Relaxed structures: Im-3m Ta(110) on Pbcn CaB2O4(101)

15 cells of Ta(110) on 2 of CaB2O4(101), with [1-1-5] along [010]; the film is strained by +0.9% and −3.3% in the plane and +1.4% along its normal. The learned potential PET-MAD placed the film on the substrate, for up to three pairs of terminations. DFT then relaxed up to 6 Å on each side of the interface, with the rest of the substrate held and the rest of the film rigid, and the same atoms of each slab alone.

The interface (B56Ca28O112Ta75), relaxed in r2SCAN+rVV10:
271
Lattice="-8.5528 0 0 -4.2764 -13.1272 0 0 0 43.2" pbc="T T F"
O -9.167 -6.912 6.633
O -4.89 -6.912 6.633
B -7.829 -7.209 6.846
B -3.553 -7.209 6.846
O -7.387 -8.444 6.927
O -3.111 -8.444 6.927
O -7.035 -6.053 7.062
O -2.758 -6.053 7.062
B -9.944 -6.099 7.391
B -5.668 -6.099 7.391
O -5.235 -2.638 7.698
O -0.959 -2.638 7.698
Ca -7.574 -3.892 8.01
Ca -3.297 -3.892 8.01
Ca -11.653 -10.138 8.194
Ca -7.377 -10.138 8.194
B -5.651 -1.584 8.345
B -1.375 -1.584 8.345
O -9.535 -5.292 8.39
O -5.259 -5.292 8.39
O -7.04 -1.441 8.553
O -2.764 -1.441 8.553
O -4.899 -0.549 8.938
O -0.623 -0.549 8.938
B -7.796 -0.334 8.871
B -3.52 -0.334 8.871
O -11.633 -12.232 9.152
O -7.356 -12.232 9.152
O -9.613 -9.965 9.229
O -5.337 -9.965 9.229
B -9.222 -8.819 9.8
B -4.946 -8.819 9.8
O -7.842 -8.668 9.925
O -3.566 -8.668 9.925
O -9.981 -7.775 10.266
O -5.705 -7.775 10.266
O -7.57 -3.937 10.298
O -3.293 -3.937 10.298
B -7.083 -7.628 10.439
B -2.807 -7.628 10.439
Ca -9.729 -11.9 10.62
Ca -5.452 -11.9 10.62
Ca -9.527 -5.275 10.646
Ca -5.25 -5.275 10.646
O -7.518 -6.564 11.076
O -3.242 -6.564 11.076
B -7.132 -2.947 11.052
B -2.856 -2.947 11.052
O -5.75 -2.86 11.271
O -1.473 -2.86 11.271
O -7.888 -1.982 11.71
O -3.612 -1.982 11.71
B -4.995 -1.771 11.666
B -0.718 -1.771 11.666
O -11.684 -11.434 11.941
O -7.407 -11.434 11.941
O -5.433 -0.576 12.039
O -1.157 -0.576 12.039
O -9.224 -10.039 12.342
O -4.948 -10.039 12.342
B -7.838 -10.258 12.376
B -3.561 -10.258 12.376
O -11.362 -9.167 12.8
O -7.086 -9.167 12.8
B -9.976 -9.071 12.999
B -5.699 -9.071 12.999
O -9.54 -5.409 12.989
O -5.264 -5.409 12.989
Ca -7.577 -6.741 13.37
Ca -3.301 -6.741 13.37
Ca -7.39 -0.177 13.37
Ca -3.114 -0.177 13.37
B -9.976 -4.411 13.741
B -5.699 -4.411 13.741
O -9.54 -8.073 13.751
O -5.264 -8.073 13.751
O -7.086 -4.315 13.94
O -2.809 -4.315 13.94
O -9.224 -3.443 14.398
O -4.948 -3.443 14.398
B -7.838 -3.224 14.364
B -3.561 -3.224 14.364
O -9.704 -12.862 14.682
O -5.427 -12.862 14.682
O -7.402 -2.039 14.759
O -3.126 -2.039 14.759
O -12.158 -11.459 15.044
O -7.882 -11.459 15.044
B -9.268 -11.677 15.078
B -4.992 -11.677 15.078
O -10.02 -10.586 15.502
O -5.743 -10.586 15.502
B -11.406 -10.49 15.701
B -7.13 -10.49 15.701
O -7.565 -6.828 15.691
O -3.289 -6.828 15.691
Ca -9.528 -8.16 16.072
Ca -5.252 -8.16 16.072
Ca -5.439 -1.597 16.072
Ca -1.163 -1.597 16.072
B -7.13 -5.83 16.443
B -2.853 -5.83 16.443
O -7.565 -9.492 16.453
O -3.289 -9.492 16.453
O -10.02 -5.734 16.642
O -5.743 -5.734 16.642
O -7.882 -4.862 17.099
O -3.605 -4.862 17.099
B -9.268 -4.644 17.066
B -4.992 -4.644 17.066
O -7.402 -1.154 17.384
O -3.126 -1.154 17.384
O -5.427 -3.458 17.461
O -1.151 -3.458 17.461
O -9.224 -12.878 17.746
O -4.948 -12.878 17.746
B -12.114 -13.096 17.779
B -7.838 -13.096 17.779
O -11.362 -12.005 18.204
O -7.086 -12.005 18.204
B -9.976 -11.909 18.403
B -5.699 -11.909 18.403
O -9.54 -8.247 18.393
O -5.264 -8.247 18.393
Ca -7.577 -9.579 18.774
Ca -3.301 -9.579 18.774
Ca -7.39 -3.016 18.774
Ca -3.114 -3.016 18.774
B -9.976 -7.249 19.145
B -5.699 -7.249 19.145
O -9.54 -10.911 19.154
O -5.264 -10.911 19.154
O -7.086 -7.153 19.343
O -2.809 -7.153 19.343
O -9.224 -6.281 19.802
O -4.948 -6.281 19.802
B -7.838 -6.063 19.768
B -3.561 -6.063 19.768
O -5.451 -2.628 20.118
O -7.408 -4.885 20.2
O -3.118 -4.886 20.185
O -1.163 -2.618 20.156
O -7.897 -1.188 20.387
O -3.614 -1.231 20.412
B -5.003 -1.431 20.456
B -0.727 -1.408 20.468
O -5.746 -0.316 20.803
O -1.488 -0.307 20.829
B -7.125 -0.223 21.023
O -7.55 -9.691 21.08
O -3.294 -9.688 21.094
B -2.873 -0.249 21.057
Ca -5.254 -11.057 21.432
Ca -9.513 -10.989 21.415
Ca -9.761 -4.452 21.533
Ca -5.488 -4.428 21.56
O -11.827 -12.361 21.783
O -7.609 -12.405 21.82
B -7.126 -8.699 21.847
B -2.863 -8.63 21.763
O -5.739 -8.574 22.025
O -10.034 -8.529 21.971
O -3.615 -7.591 22.29
O -7.886 -7.705 22.459
B -9.271 -7.5 22.492
B -4.998 -7.485 22.452
O -3.27 -3.952 22.854
O -9.678 -6.326 22.993
O -5.434 -6.339 22.987
O -7.429 -4.065 22.954
O -5.029 -2.46 23.249
B -3.674 -2.788 23.356
B -7.91 -2.936 23.453
O -9.306 -2.772 23.514
O -9.568 -11.165 23.646
O -5.24 -11.576 23.702
O -7.217 -1.769 23.781
O -2.847 -1.804 23.918
B -5.841 -1.632 24.009
Ca -7.737 -12.495 24.124
Ca -11.684 -12.402 24.087
Ca -3.185 -5.93 24.091
O -7.055 -10.177 24.193
Ca -7.44 -6.071 24.169
B -5.699 -10.473 24.295
B -1.595 -2.181 24.42
B -9.895 -10.168 24.473
O -5.454 -0.582 24.751
O -11.239 -10.219 24.877
O -4.971 -9.474 24.903
O -9.087 -9.114 24.879
O -3.216 -7.886 25.109
B -7.666 -9.425 25.252
B -3.617 -9.206 25.332
O -7.098 -8.148 25.689
O -1.295 -1.865 25.711
Ta -5.746 -0.028 26.986
Ta -5.551 -9.507 27.073
Ta -8.78 -8.636 27.146
Ta -3.274 -7.677 27.112
Ta -11.091 -10.531 27.208
Ta -1.913 -3.443 27.248
Ta -8.126 -1.676 27.17
Ta -4.724 -12.176 27.346
Ta -7.878 -11.267 27.331
Ta -6.428 -6.852 27.279
Ta -9.566 -5.945 27.321
Ta -4.184 -5.09 27.314
Ta -7.305 -4.295 27.282
Ta -5.007 -2.56 27.315
Ta -2.699 -0.768 27.257
Ta -11.661 -12.59 29.541
Ta -4.018 -9.971 29.524
Ta -7.164 -9.095 29.542
Ta -1.146 -1.208 29.543
Ta -6.287 -11.708 29.582
Ta -9.449 -10.839 29.579
Ta -10.285 -8.228 29.562
Ta -4.876 -7.335 29.576
Ta -8.007 -6.473 29.591
Ta -2.6 -5.625 29.587
Ta -5.746 -4.712 29.601
Ta -8.876 -3.849 29.583
Ta -3.452 -2.989 29.595
Ta -6.568 -2.078 29.572
Ta -4.286 -0.325 29.556
Ta -10.142 -13.039 31.934
Ta -4.725 -12.164 31.934
Ta -7.862 -11.289 31.934
Ta -10.998 -10.414 31.934
Ta -5.581 -9.539 31.934
Ta -8.717 -8.664 31.934
Ta -3.3 -7.789 31.934
Ta -6.436 -6.913 31.934
Ta -9.572 -6.038 31.934
Ta -4.155 -5.163 31.934
Ta -7.291 -4.288 31.934
Ta -1.874 -3.413 31.934
Ta -5.011 -2.538 31.934
Ta -8.147 -1.662 31.934
Ta -2.73 -0.787 31.934
Ta -11.71 -12.598 34.32
Ta -6.293 -11.723 34.32
Ta -9.429 -10.848 34.32
Ta -4.013 -9.973 34.32
Ta -7.149 -9.097 34.32
Ta -10.285 -8.222 34.32
Ta -4.868 -7.347 34.32
Ta -8.004 -6.472 34.32
Ta -2.587 -5.597 34.32
Ta -5.723 -4.722 34.32
Ta -8.859 -3.846 34.32
Ta -3.442 -2.971 34.32
Ta -6.578 -2.096 34.32
Ta -1.162 -1.221 34.32
Ta -4.298 -0.346 34.32
Ta -10.144 -13.034 36.561
Ta -4.727 -12.159 36.561
Ta -7.863 -11.284 36.561
Ta -10.999 -10.409 36.561
Ta -5.582 -9.534 36.561
Ta -8.718 -8.658 36.561
Ta -3.302 -7.783 36.561
Ta -6.438 -6.908 36.561
Ta -9.574 -6.033 36.561
Ta -4.157 -5.158 36.561
Ta -7.293 -4.283 36.561
Ta -1.876 -3.407 36.561
Ta -5.012 -2.532 36.561
Ta -8.148 -1.657 36.561
Ta -2.731 -0.782 36.561

The strained slab of Im-3m Ta(110) alone (Ta75), relaxed in r2SCAN+rVV10:
75
Lattice="-8.5528 0 0 -4.2764 -13.1272 0 0 0 22.4" pbc="T T F"
Ta -10.123 -13.059 6.564
Ta -4.705 -12.184 6.564
Ta -7.842 -11.309 6.564
Ta -10.978 -10.434 6.564
Ta -5.561 -9.559 6.564
Ta -8.697 -8.683 6.564
Ta -3.28 -7.808 6.564
Ta -6.416 -6.933 6.564
Ta -9.552 -6.058 6.564
Ta -4.135 -5.183 6.564
Ta -7.271 -4.308 6.564
Ta -1.855 -3.432 6.564
Ta -4.991 -2.557 6.564
Ta -8.127 -1.682 6.564
Ta -2.71 -0.807 6.564
Ta -11.69 -12.622 8.842
Ta -6.273 -11.746 8.842
Ta -9.41 -10.871 8.842
Ta -3.993 -9.996 8.842
Ta -7.129 -9.121 8.842
Ta -10.265 -8.246 8.842
Ta -4.848 -7.371 8.842
Ta -7.984 -6.495 8.842
Ta -2.567 -5.62 8.842
Ta -5.703 -4.745 8.842
Ta -8.839 -3.87 8.842
Ta -3.423 -2.995 8.842
Ta -6.559 -2.12 8.842
Ta -1.142 -1.245 8.842
Ta -4.278 -0.37 8.842
Ta -10.122 -13.059 11.202
Ta -4.705 -12.184 11.202
Ta -7.842 -11.309 11.202
Ta -10.978 -10.434 11.202
Ta -5.561 -9.559 11.202
Ta -8.697 -8.684 11.202
Ta -3.28 -7.809 11.202
Ta -6.416 -6.933 11.202
Ta -9.552 -6.058 11.202
Ta -4.135 -5.183 11.202
Ta -7.271 -4.308 11.202
Ta -1.855 -3.433 11.202
Ta -4.991 -2.558 11.202
Ta -8.127 -1.682 11.202
Ta -2.71 -0.807 11.202
Ta -11.69 -12.618 13.588
Ta -6.274 -11.743 13.588
Ta -9.409 -10.868 13.588
Ta -3.993 -9.993 13.588
Ta -7.129 -9.117 13.588
Ta -10.265 -8.242 13.588
Ta -4.848 -7.367 13.588
Ta -7.984 -6.492 13.588
Ta -2.567 -5.617 13.588
Ta -5.703 -4.742 13.588
Ta -8.839 -3.866 13.588
Ta -3.422 -2.991 13.588
Ta -6.559 -2.116 13.588
Ta -1.142 -1.241 13.588
Ta -4.278 -0.366 13.588
Ta -10.124 -13.054 15.829
Ta -4.707 -12.179 15.829
Ta -7.843 -11.304 15.829
Ta -10.979 -10.429 15.829
Ta -5.562 -9.553 15.829
Ta -8.698 -8.678 15.829
Ta -3.282 -7.803 15.829
Ta -6.418 -6.928 15.829
Ta -9.554 -6.053 15.829
Ta -4.137 -5.178 15.829
Ta -7.273 -4.303 15.829
Ta -1.856 -3.427 15.829
Ta -4.992 -2.552 15.829
Ta -8.128 -1.677 15.829
Ta -2.711 -0.802 15.829
